Relaxed structures: P41212 SiO2(001) on Ia-3 Sc2O3(100)

4 cells of SiO2(001) on 1 of Sc2O3(100), with [010] along [001]; the film is strained by −0.7% and −0.7% in the plane and −0.2% along its normal. The learned potential PET-MAD placed the film on the substrate, for up to three pairs of terminations. DFT then relaxed up to 6 Å on each side of the interface, with the rest of the substrate held and the rest of the film rigid, and the same atoms of each slab alone.

The interface (184 O, 64 Sc and 44 Si atoms), relaxed in r2SCAN+rVV10:
292
Lattice="9.8413 0 0 0 9.8413 0 0 0 56" pbc="T T F"
O 6.272 3.726 7.509
O 8.486 6.121 7.508
Sc 7.379 4.925 8.625
Sc 5.436 2.523 8.668
Sc 9.33 7.316 8.672
Sc 2.461 0.001 9.077
O 3.631 1.706 9.357
O 1.294 8.139 9.355
O 6.395 1.089 9.658
O 8.736 3.509 9.663
O 6.023 6.335 9.662
O 8.369 8.752 9.659
O 1.22 0.989 10.164
O 6.046 3.674 10.18
O 8.712 6.167 10.179
O 3.703 8.853 10.165
Sc 7.507 2.391 10.831
Sc 7.256 7.45 10.832
Sc 5.036 0.363 10.935
Sc 9.727 9.479 10.937
Sc 2.496 2.328 11.03
Sc 2.428 7.515 11.031
Sc 9.573 4.614 11.051
Sc 5.191 5.227 11.052
O 8.817 1.152 11.914
O 3.816 3.744 11.856
O 1.106 6.099 11.855
O 5.946 8.691 11.915
O 3.425 1.072 12.237
O 1.144 3.413 12.165
O 3.778 6.429 12.166
O 1.496 8.77 12.237
O 8.262 3.804 12.317
O 6.502 6.04 12.317
O 6.117 1.499 12.365
O 8.647 8.345 12.365
Sc 2.46 4.919 12.983
Sc 7.38 0 13.068
Sc 9.483 2.446 13.399
Sc 4.604 2.463 13.394
Sc 0.318 7.379 13.394
Sc 5.28 7.397 13.399
Sc 2.46 0 13.768
Sc 7.38 4.921 13.8
O 1.17 1.522 14.459
O 6.091 3.399 14.459
O 8.671 6.442 14.459
O 3.75 8.32 14.459
O 8.32 1.066 14.563
O 3.399 3.855 14.563
O 1.522 5.987 14.563
O 6.442 8.775 14.563
O 3.855 1.17 14.914
O 8.775 3.75 14.914
O 5.987 6.091 14.914
O 1.066 8.671 14.914
Sc 0 0.351 15.853
Sc 2.46 2.46 15.853
Sc 7.381 2.46 15.853
Sc 4.921 4.57 15.853
Sc 0 5.272 15.853
Sc 2.46 7.381 15.853
Sc 7.381 7.381 15.853
Sc 4.921 9.49 15.853
O 5.987 1.17 16.792
O 1.066 3.75 16.792
O 3.855 6.091 16.792
O 8.775 8.671 16.792
O 1.522 1.066 17.143
O 6.442 3.855 17.143
O 8.32 5.987 17.143
O 3.399 8.775 17.143
O 8.671 1.522 17.247
O 3.75 3.399 17.247
O 1.17 6.442 17.247
O 6.091 8.32 17.247
Sc 7.381 0 17.962
Sc 2.46 4.921 17.962
Sc 0.351 2.46 18.313
Sc 5.272 2.46 18.313
Sc 4.57 7.381 18.313
Sc 9.49 7.381 18.313
Sc 2.46 0 18.665
Sc 7.381 4.921 18.665
O 3.75 1.522 19.38
O 8.671 3.399 19.38
O 6.091 6.442 19.38
O 1.17 8.32 19.38
O 6.442 1.066 19.484
O 1.522 3.855 19.484
O 3.399 5.987 19.484
O 8.32 8.775 19.484
O 1.066 1.17 19.835
O 5.987 3.75 19.835
O 8.775 6.091 19.835
O 3.855 8.671 19.835
Sc 4.921 0.351 20.774
Sc 2.46 2.46 20.774
Sc 7.381 2.46 20.774
Sc 0 4.57 20.774
Sc 4.921 5.272 20.774
Sc 2.46 7.381 20.774
Sc 7.381 7.381 20.774
Sc 0 9.49 20.774
O 8.775 1.17 21.713
O 3.855 3.75 21.713
O 1.066 6.091 21.713
O 5.987 8.671 21.713
O 3.399 1.066 22.064
O 8.32 3.855 22.064
O 6.442 5.987 22.064
O 1.522 8.775 22.064
O 6.091 1.522 22.168
O 1.17 3.399 22.168
O 3.75 6.442 22.168
O 8.671 8.32 22.168
Sc 7.388 0.002 22.847
Sc 2.463 4.917 22.82
Sc 4.565 2.452 23.247
Sc 9.516 2.451 23.248
Sc 0.358 7.4 23.233
Sc 5.24 7.387 23.224
Sc 2.478 9.838 23.584
Sc 7.371 4.891 23.652
O 8.339 1.05 24.348
O 1.201 1.519 24.294
O 3.342 3.845 24.337
O 1.591 6.012 24.33
O 3.743 8.32 24.268
O 8.691 6.385 24.433
O 6.426 8.782 24.352
O 6.051 3.412 24.506
O 3.895 1.179 24.727
O 1.074 8.666 24.711
O 8.761 3.72 24.78
O 5.968 6.093 24.758
Sc 4.676 4.628 25.59
Sc 0.228 5.22 25.561
Sc 7.33 7.517 25.58
Sc 0.085 0.348 25.718
Sc 7.415 2.225 25.655
Sc 4.934 9.541 25.701
Sc 2.539 2.363 25.826
Sc 2.38 7.464 25.766
O 8.655 8.737 26.369
O 6.18 0.994 26.586
O 1.091 3.725 26.658
O 3.827 6.155 26.772
O 1.14 6.317 26.934
O 3.454 8.825 26.881
O 1.498 1.088 26.987
O 8.725 1.511 27.041
O 3.753 3.561 26.965
O 6.114 8.178 27.112
Sc 7.555 9.661 27.715
Sc 2.405 4.919 27.789
Sc 4.379 7.615 28.018
Sc 0.421 2.395 28.083
O 1.887 3.497 29.21
O 2.92 7.265 29.321
O 8.145 8.596 29.27
O 8.897 2.828 29.462
O 0.635 8.008 30.536
Si 2.261 8.04 30.582
Si 8.892 8.418 30.673
Si 2.092 3.464 30.821
O 2.787 9.581 30.751
Si 8.92 3.372 30.96
O 8.279 4.862 31.073
O 2.938 4.804 31.177
O 8.779 0.034 31.376
O 2.973 2.222 31.355
O 0.626 3.416 31.497
O 8.152 7.363 31.675
O 2.92 7.353 31.905
Si 2.805 0.761 32.027
O 8.063 2.467 31.994
Si 7.862 5.886 32.254
Si 2.799 5.841 32.42
Si 8.014 0.932 32.467
O 6.474 0.529 32.7
O 6.301 5.713 32.674
O 1.384 0.683 32.789
O 1.294 5.708 32.936
O 3.952 0.508 33.133
O 3.861 5.517 33.571
O 8.665 5.571 33.631
Si 5.382 0.327 33.875
O 8.792 0.727 33.865
Si 5.412 5.304 33.974
Si 0.503 0.362 34.099
Si 0.327 5.286 34.13
O 5.624 3.779 34.44
O 0.654 8.629 34.427
O 0.542 3.722 34.473
O 5.505 8.668 34.46
O 5.611 1.329 35.139
O 5.741 6.208 35.267
O 0.949 1.244 35.365
O 0.711 6.175 35.417
Si 0.993 2.818 35.722
Si 5.913 2.818 35.722
Si 0.993 7.738 35.722
Si 5.913 7.738 35.722
O 2.529 3.039 36.156
O 7.449 3.039 36.156
O 2.529 7.959 36.156
O 7.449 7.959 36.156
O 0.068 3.172 36.996
O 4.989 3.172 36.996
O 0.068 8.093 36.996
O 4.989 8.093 36.996
Si 3.452 3.389 37.431
Si 8.373 3.389 37.431
Si 3.452 8.309 37.431
Si 8.373 8.309 37.431
O 3.234 0.005 37.864
O 8.155 0.005 37.864
O 3.234 4.925 37.864
O 8.155 4.925 37.864
O 3.095 2.465 38.704
O 8.015 2.465 38.704
O 3.095 7.385 38.704
O 8.015 7.385 38.704
Si 2.884 0.927 39.141
Si 7.805 0.927 39.141
Si 2.884 5.848 39.141
Si 7.805 5.848 39.141
O 1.348 0.704 39.574
O 6.269 0.704 39.574
O 1.348 5.624 39.574
O 6.269 5.624 39.574
O 3.808 0.573 40.414
O 8.729 0.573 40.414
O 3.808 5.494 40.414
O 8.729 5.494 40.414
Si 0.425 0.357 40.85
Si 5.346 0.357 40.85
Si 0.425 5.277 40.85
Si 5.346 5.277 40.85
O 0.64 3.741 41.286
O 5.561 3.741 41.286
O 0.64 8.662 41.286
O 5.561 8.662 41.286
O 0.783 1.281 42.123
O 5.704 1.281 42.123
O 0.783 6.201 42.123
O 5.704 6.201 42.123
Si 0.993 2.818 42.561
Si 5.913 2.818 42.561
Si 0.993 7.738 42.561
Si 5.913 7.738 42.561
O 2.529 3.039 42.995
O 7.449 3.039 42.995
O 2.529 7.959 42.995
O 7.449 7.959 42.995
O 0.07 3.154 43.843
O 4.99 3.154 43.843
O 0.07 8.075 43.843
O 4.99 8.075 43.843
Si 3.452 3.384 44.271
Si 8.373 3.384 44.271
Si 3.452 8.304 44.271
Si 8.373 8.304 44.271
O 3.246 4.915 44.727
O 8.167 4.915 44.727
O 3.246 9.836 44.727
O 8.167 9.836 44.727
O 3.078 2.456 45.536
O 7.999 2.456 45.536
O 3.078 7.377 45.536
O 7.999 7.377 45.536
Si 2.894 0.918 45.997
Si 7.814 0.918 45.997
Si 2.894 5.839 45.997
Si 7.814 5.839 45.997
O 1.37 0.628 46.451
O 6.291 0.628 46.451
O 1.37 5.549 46.451
O 6.291 5.549 46.451
O 3.875 0.669 47.26
O 8.795 0.669 47.26
O 3.875 5.59 47.26
O 8.795 5.59 47.26
Si 0.401 1.298 47.555
Si 5.321 1.298 47.555
Si 0.401 6.219 47.555
Si 5.321 6.219 47.555
O 0.784 2.415 48.494
O 5.704 2.415 48.494
O 0.784 7.335 48.494
O 5.704 7.335 48.494

The strained slab of P41212 SiO2(001) alone (88 O and 44 Si atoms), relaxed in r2SCAN+rVV10:
132
Lattice="9.8413 0 0 0 9.8413 0 0 0 33.6" pbc="T T F"
O 8.634 7.148 7.227
O 0.559 3.417 7.844
Si 8.828 7.943 8.505
O 8.19 9.456 8.712
O 3.143 9.621 8.736
O 0.632 8.297 8.877
Si 9.203 3.38 9.023
Si 1.724 3.476 9.013
O 8.194 2.142 9.108
O 2.585 4.843 9.097
O 8.33 4.702 9.229
O 2.845 2.32 9.251
Si 2.054 8.598 9.389
Si 8.047 0.707 9.841
Si 3.158 0.911 9.901
O 8.296 7.261 9.943
O 2.946 7.39 9.933
O 0.571 3.241 10.164
Si 7.856 5.785 10.333
Si 2.665 5.854 10.36
O 6.264 5.631 10.642
O 1.831 0.111 10.656
O 6.677 0.615 10.69
O 9.162 0.639 11.031
O 1.184 5.878 10.972
O 4.222 0.859 11.075
O 3.78 5.415 11.434
Si 0.617 0.276 11.838
Si 5.591 0.385 11.837
O 8.557 5.43 11.773
Si 5.328 5.275 11.903
Si 0.265 5.317 12.16
O 5.551 3.761 12.421
O 0.601 8.615 12.398
O 5.553 8.711 12.409
O 0.599 3.812 12.536
O 0.928 1.304 13.036
O 5.747 1.295 13.166
O 5.628 6.231 13.182
O 0.681 6.184 13.449
Si 0.992 2.812 13.683
Si 5.913 2.812 13.683
Si 0.992 7.733 13.683
Si 5.913 7.733 13.683
O 2.528 3.033 14.117
O 7.449 3.033 14.117
O 2.528 7.954 14.117
O 7.449 7.954 14.117
O 0.068 3.167 14.957
O 4.988 3.167 14.957
O 0.068 8.087 14.957
O 4.988 8.087 14.957
Si 3.451 3.384 15.391
Si 8.372 3.384 15.391
Si 3.451 8.304 15.391
Si 8.372 8.304 15.391
O 3.234 -0.001 15.825
O 8.154 -0.001 15.825
O 3.234 4.92 15.825
O 8.154 4.92 15.825
O 3.094 2.459 16.665
O 8.015 2.459 16.665
O 3.094 7.38 16.665
O 8.015 7.38 16.665
Si 2.883 0.922 17.101
Si 7.804 0.922 17.101
Si 2.883 5.843 17.101
Si 7.804 5.843 17.101
O 1.348 0.698 17.535
O 6.268 0.698 17.535
O 1.348 5.619 17.535
O 6.268 5.619 17.535
O 3.808 0.568 18.375
O 8.728 0.568 18.375
O 3.808 5.488 18.375
O 8.728 5.488 18.375
Si 0.424 0.351 18.811
Si 5.345 0.351 18.811
Si 0.424 5.272 18.811
Si 5.345 5.272 18.811
O 0.64 3.736 19.247
O 5.56 3.736 19.247
O 0.64 8.656 19.247
O 5.56 8.656 19.247
O 0.782 1.275 20.084
O 5.703 1.275 20.084
O 0.782 6.196 20.084
O 5.703 6.196 20.084
Si 0.992 2.812 20.522
Si 5.913 2.812 20.522
Si 0.992 7.733 20.522
Si 5.913 7.733 20.522
O 2.528 3.033 20.956
O 7.449 3.033 20.956
O 2.528 7.954 20.956
O 7.449 7.954 20.956
O 0.069 3.149 21.803
O 4.989 3.149 21.803
O 0.069 8.07 21.803
O 4.989 8.07 21.803
Si 3.451 3.378 22.232
Si 8.372 3.378 22.232
Si 3.451 8.299 22.232
Si 8.372 8.299 22.232
O 3.246 4.91 22.687
O 8.166 4.91 22.687
O 3.246 9.83 22.687
O 8.166 9.83 22.687
O 3.077 2.451 23.497
O 7.998 2.451 23.497
O 3.077 7.372 23.497
O 7.998 7.372 23.497
Si 2.893 0.913 23.958
Si 7.814 0.913 23.958
Si 2.893 5.833 23.958
Si 7.814 5.833 23.958
O 1.37 0.623 24.411
O 6.29 0.623 24.411
O 1.37 5.544 24.411
O 6.29 5.544 24.411
O 3.874 0.664 25.221
O 8.794 0.664 25.221
O 3.874 5.585 25.221
O 8.794 5.585 25.221
Si 0.4 1.293 25.515
Si 5.321 1.293 25.515
Si 0.4 6.214 25.515
Si 5.321 6.214 25.515
O 0.783 2.409 26.454
O 5.704 2.409 26.454
O 0.783 7.33 26.454
O 5.704 7.33 26.454

The interface (184 O, 64 Sc and 44 Si atoms), relaxed in r2SCAN+rVV10:
292
Lattice="9.8413 0 0 0 9.8413 0 0 0 53.76" pbc="T T F"
O 6.272 3.726 6.648
O 8.486 6.121 6.646
Sc 5.436 2.523 7.806
Sc 7.379 4.925 7.763
Sc 9.33 7.316 7.81
Sc 2.461 0.001 8.216
O 3.631 1.706 8.495
O 1.294 8.139 8.493
O 6.395 1.089 8.796
O 8.736 3.509 8.802
O 6.023 6.335 8.801
O 8.369 8.752 8.797
O 1.22 0.989 9.302
O 6.046 3.674 9.319
O 8.712 6.167 9.318
O 3.703 8.853 9.303
Sc 7.507 2.391 9.969
Sc 7.256 7.45 9.97
Sc 5.036 0.363 10.074
Sc 9.727 9.479 10.076
Sc 2.496 2.328 10.168
Sc 9.573 4.614 10.189
Sc 5.191 5.227 10.19
Sc 2.428 7.515 10.17
O 3.816 3.744 10.995
O 1.106 6.099 10.994
O 8.817 1.152 11.053
O 5.946 8.691 11.054
O 1.144 3.413 11.304
O 3.778 6.429 11.305
O 3.425 1.072 11.375
O 1.496 8.77 11.376
O 6.117 1.499 11.504
O 8.262 3.804 11.456
O 6.502 6.04 11.456
O 8.647 8.345 11.503
Sc 2.46 4.919 12.121
Sc 7.38 0 12.207
Sc 9.483 2.446 12.538
Sc 4.604 2.463 12.532
Sc 0.318 7.379 12.532
Sc 5.28 7.397 12.537
Sc 2.46 0 12.907
Sc 7.38 4.921 12.939
O 1.17 1.522 13.597
O 6.091 3.399 13.597
O 8.671 6.442 13.597
O 3.75 8.32 13.597
O 8.32 1.066 13.702
O 3.399 3.855 13.702
O 1.522 5.987 13.702
O 6.442 8.775 13.702
O 3.855 1.17 14.053
O 8.775 3.75 14.053
O 5.987 6.091 14.053
O 1.066 8.671 14.053
Sc 0 0.351 14.992
Sc 2.46 2.46 14.992
Sc 7.381 2.46 14.992
Sc 4.921 4.57 14.992
Sc 0 5.272 14.992
Sc 2.46 7.381 14.992
Sc 7.381 7.381 14.992
Sc 4.921 9.49 14.992
O 5.987 1.17 15.93
O 1.066 3.75 15.93
O 3.855 6.091 15.93
O 8.775 8.671 15.93
O 1.522 1.066 16.282
O 6.442 3.855 16.282
O 8.32 5.987 16.282
O 3.399 8.775 16.282
O 8.671 1.522 16.386
O 3.75 3.399 16.386
O 1.17 6.442 16.386
O 6.091 8.32 16.386
Sc 7.381 0 17.101
Sc 2.46 4.921 17.101
Sc 0.351 2.46 17.452
Sc 5.272 2.46 17.452
Sc 4.57 7.381 17.452
Sc 9.49 7.381 17.452
Sc 2.46 0 17.803
Sc 7.381 4.921 17.803
O 3.75 1.522 18.518
O 8.671 3.399 18.518
O 6.091 6.442 18.518
O 1.17 8.32 18.518
O 6.442 1.066 18.622
O 1.522 3.855 18.622
O 3.399 5.987 18.622
O 8.32 8.775 18.622
O 1.066 1.17 18.974
O 5.987 3.75 18.974
O 8.775 6.091 18.974
O 3.855 8.671 18.974
Sc 4.921 0.351 19.912
Sc 2.46 2.46 19.912
Sc 7.381 2.46 19.912
Sc 0 4.57 19.912
Sc 4.921 5.272 19.912
Sc 2.46 7.381 19.912
Sc 7.381 7.381 19.912
Sc 0 9.49 19.912
O 8.775 1.17 20.851
O 3.855 3.75 20.851
O 1.066 6.091 20.851
O 5.987 8.671 20.851
O 3.399 1.066 21.202
O 8.32 3.855 21.202
O 6.442 5.987 21.202
O 1.522 8.775 21.202
O 6.091 1.522 21.307
O 1.17 3.399 21.307
O 3.75 6.442 21.307
O 8.671 8.32 21.307
Sc 7.388 0.013 21.977
Sc 2.461 4.918 21.964
Sc 4.561 2.447 22.384
Sc 9.517 2.46 22.409
Sc 0.372 7.408 22.366
Sc 5.231 7.385 22.354
Sc 2.451 0.017 22.728
Sc 7.375 4.882 22.786
O 3.721 8.35 23.391
O 6.399 8.812 23.45
O 8.346 1.051 23.524
O 1.193 1.537 23.487
O 3.34 3.829 23.48
O 1.588 6.028 23.458
O 8.728 6.376 23.535
O 6.054 3.389 23.642
O 3.892 1.177 23.884
O 8.76 3.728 23.928
O 5.997 6.084 23.858
O 1.029 8.714 23.872
Sc 7.396 7.553 24.595
Sc 4.677 4.633 24.726
Sc 0.249 5.236 24.703
Sc 7.374 2.217 24.804
Sc 4.905 9.51 24.83
Sc 0.055 0.372 24.93
Sc 2.392 7.491 24.899
Sc 2.556 2.387 24.972
O 8.566 8.839 25.527
O 3.758 6.154 25.674
O 6.201 0.909 25.758
O 1.144 3.738 25.756
O 3.755 3.557 26.144
O 1.147 6.366 26.08
O 6.164 8.002 26.09
O 3.487 8.771 26.077
O 1.452 1.19 26.229
O 8.673 1.778 26.3
Sc 2.469 5.01 26.922
Sc 7.369 9.526 26.971
Sc 4.568 7.516 27.116
Sc 0.392 2.515 27.169
O 4.027 5.807 28.246
O 8.942 9.266 28.211
O 0.786 4.4 28.322
O 5.513 8.697 28.519
O 0 6.88 29.27
Si 0.071 5.262 29.52
Si 9.399 8.459 29.508
O 8.394 4.726 29.766
Si 4.515 5.551 29.776
O 5.89 4.725 30.017
Si 4.849 8.57 29.979
O 3.328 9.146 29.994
O 0.773 9.209 30.304
O 3.367 4.643 30.427
O 4.738 7.006 30.438
O 8.115 8.541 30.501
Si 7.242 4.805 30.91
O 0.82 4.895 30.91
Si 2.155 9.021 31.107
O 5.666 9.376 31.094
Si 2.21 4.344 31.495
Si 7.216 9.393 31.522
O 7.577 1.103 31.68
O 2.202 2.766 31.796
O 7.272 6.178 31.768
O 2.19 7.546 31.788
O 7.368 3.626 32.009
O 2.372 0.253 32.299
Si 7.643 2.251 32.813
O 2.509 5.133 32.864
O 7.38 8.628 32.927
Si 2.635 1.71 32.95
Si 2.679 6.722 33.09
Si 7.611 7.035 33.092
O 9.131 2.1 33.409
O 9.166 6.769 33.447
O 4.231 6.994 33.401
O 4.157 1.91 33.454
O 6.631 2.092 34.078
O 1.732 1.941 34.27
O 6.644 6.701 34.339
O 1.794 7.1 34.373
Si 0.225 2.285 34.708
Si 5.145 2.285 34.708
Si 0.225 7.206 34.708
Si 5.145 7.206 34.708
O 0.004 3.821 35.142
O 4.925 3.821 35.142
O 0.004 8.742 35.142
O 4.925 8.742 35.142
O 4.791 1.361 35.982
O 9.712 1.361 35.982
O 4.791 6.282 35.982
O 9.712 6.282 35.982
Si 4.574 4.745 36.416
Si 9.495 4.745 36.416
Si 4.574 9.665 36.416
Si 9.495 9.665 36.416
O 3.038 4.527 36.85
O 7.958 4.527 36.85
O 3.038 9.447 36.85
O 7.958 9.447 36.85
O 0.578 4.387 37.69
O 5.499 4.387 37.69
O 0.578 9.308 37.69
O 5.499 9.308 37.69
Si 2.115 4.177 38.126
Si 7.036 4.177 38.126
Si 2.115 9.097 38.126
Si 7.036 9.097 38.126
O 2.339 2.641 38.559
O 7.26 2.641 38.559
O 2.339 7.562 38.559
O 7.26 7.562 38.559
O 2.469 0.18 39.4
O 7.39 0.18 39.4
O 2.469 5.101 39.4
O 7.39 5.101 39.4
Si 2.686 1.717 39.835
Si 7.606 1.717 39.835
Si 2.686 6.638 39.835
Si 7.606 6.638 39.835
O 4.222 1.933 40.271
O 9.143 1.933 40.271
O 4.222 6.854 40.271
O 9.143 6.854 40.271
O 1.762 2.076 41.109
O 6.683 2.076 41.109
O 1.762 6.996 41.109
O 6.683 6.996 41.109
Si 0.225 2.285 41.546
Si 5.145 2.285 41.546
Si 0.225 7.206 41.546
Si 5.145 7.206 41.546
O 0.004 3.821 41.98
O 4.925 3.821 41.98
O 0.004 8.742 41.98
O 4.925 8.742 41.98
O 4.787 1.367 42.826
O 9.707 1.367 42.826
O 4.787 6.287 42.826
O 9.707 6.287 42.826
Si 4.566 4.745 43.25
Si 9.486 4.745 43.25
Si 4.566 9.666 43.25
Si 9.486 9.666 43.25
O 3.023 4.532 43.673
O 7.943 4.532 43.673
O 3.023 9.453 43.673
O 7.943 9.453 43.673
O 0.561 4.405 44.535
O 5.482 4.405 44.535
O 0.561 9.326 44.535
O 5.482 9.326 44.535
Si 2.099 4.191 44.961
Si 7.02 4.191 44.961
Si 2.099 9.112 44.961
Si 7.02 9.112 44.961
O 2.298 2.646 45.389
O 7.219 2.646 45.389
O 2.298 7.567 45.389
O 7.219 7.567 45.389
O 2.532 0.224 46.195
O 7.453 0.224 46.195
O 2.532 5.144 46.195
O 7.453 5.144 46.195
Si 3.156 1.692 46.355
Si 8.076 1.692 46.355
Si 3.156 6.612 46.355
Si 8.076 6.612 46.355
O 4.409 2.069 47.11
O 9.33 2.069 47.11
O 4.409 6.99 47.11
O 9.33 6.99 47.11

The strained slab of P41212 SiO2(001) alone (88 O and 44 Si atoms), relaxed in r2SCAN+rVV10:
132
Lattice="9.8413 0 0 0 9.8413 0 0 0 33.6" pbc="T T F"
O 0.282 8.967 7.194
O 4.76 6.889 8.172
Si 9.699 8.778 8.636
O 8.3 4.715 9.136
O 9.774 7.065 9.084
O 8.195 9.151 9.169
O 3.259 4.791 9.346
Si 4.602 5.691 9.306
Si 9.599 5.581 9.392
Si 4.623 8.057 9.377
O 3.247 8.88 9.364
O 5.778 4.609 9.537
O 5.748 9.133 9.725
O 0.724 9.426 9.896
O 0.82 4.635 10.039
Si 7.166 4.693 10.328
Si 7.201 9.471 10.356
O 4.608 6.823 10.491
Si 2.124 9.035 10.522
Si 2.326 4.299 10.571
O 7.253 1.138 10.944
O 2.418 2.744 10.942
O 7.394 6.125 11.029
O 2.018 7.582 11.241
O 7.403 3.601 11.46
O 2.553 0.249 11.675
O 7.444 8.608 11.712
O 2.561 5.112 11.932
Si 2.696 1.755 12.209
Si 7.596 2.143 12.156
Si 7.632 7.128 12.271
Si 2.641 6.661 12.394
O 9.094 1.979 12.743
O 9.153 6.857 12.742
O 4.192 1.977 12.754
O 4.133 6.946 12.846
O 1.719 2.046 13.473
O 6.641 2.041 13.466
O 6.651 6.892 13.529
O 1.758 6.896 13.717
Si 0.224 2.291 14.024
Si 5.145 2.291 14.024
Si 0.224 7.212 14.024
Si 5.145 7.212 14.024
O 0.003 3.827 14.458
O 4.924 3.827 14.458
O 0.003 8.748 14.458
O 4.924 8.748 14.458
O 4.79 1.367 15.298
O 9.711 1.367 15.298
O 4.79 6.287 15.298
O 9.711 6.287 15.298
Si 4.574 4.75 15.732
Si 9.494 4.75 15.732
Si 4.574 9.671 15.732
Si 9.494 9.671 15.732
O 3.037 4.533 16.166
O 7.958 4.533 16.166
O 3.037 9.453 16.166
O 7.958 9.453 16.166
O 0.577 4.393 17.006
O 5.498 4.393 17.006
O 0.577 9.314 17.006
O 5.498 9.314 17.006
Si 2.115 4.182 17.442
Si 7.035 4.182 17.442
Si 2.115 9.103 17.442
Si 7.035 9.103 17.442
O 2.338 2.647 17.876
O 7.259 2.647 17.876
O 2.338 7.567 17.876
O 7.259 7.567 17.876
O 2.469 0.186 18.716
O 7.389 0.186 18.716
O 2.469 5.107 18.716
O 7.389 5.107 18.716
Si 2.685 1.723 19.151
Si 7.606 1.723 19.151
Si 2.685 6.644 19.151
Si 7.606 6.644 19.151
O 4.221 1.939 19.588
O 9.142 1.939 19.588
O 4.221 6.859 19.588
O 9.142 6.859 19.588
O 1.761 2.081 20.425
O 6.682 2.081 20.425
O 1.761 7.002 20.425
O 6.682 7.002 20.425
Si 0.224 2.291 20.862
Si 5.145 2.291 20.862
Si 0.224 7.212 20.862
Si 5.145 7.212 20.862
O 0.003 3.827 21.297
O 4.924 3.827 21.297
O 0.003 8.748 21.297
O 4.924 8.748 21.297
O 4.786 1.372 22.142
O 9.707 1.372 22.142
O 4.786 6.293 22.142
O 9.707 6.293 22.142
Si 4.565 4.751 22.566
Si 9.486 4.751 22.566
Si 4.565 9.672 22.566
Si 9.486 9.672 22.566
O 3.022 4.538 22.989
O 7.943 4.538 22.989
O 3.022 9.459 22.989
O 7.943 9.459 22.989
O 0.561 4.411 23.852
O 5.481 4.411 23.852
O 0.561 9.331 23.852
O 5.481 9.331 23.852
Si 2.099 4.197 24.277
Si 7.019 4.197 24.277
Si 2.099 9.118 24.277
Si 7.019 9.118 24.277
O 2.297 2.652 24.706
O 7.218 2.652 24.706
O 2.297 7.573 24.706
O 7.218 7.573 24.706
O 2.532 0.23 25.511
O 7.452 0.23 25.511
O 2.532 5.15 25.511
O 7.452 5.15 25.511
Si 3.155 1.697 25.672
Si 8.076 1.697 25.672
Si 3.155 6.618 25.672
Si 8.076 6.618 25.672
O 4.409 2.075 26.427
O 9.329 2.075 26.427
O 4.409 6.996 26.427
O 9.329 6.996 26.427
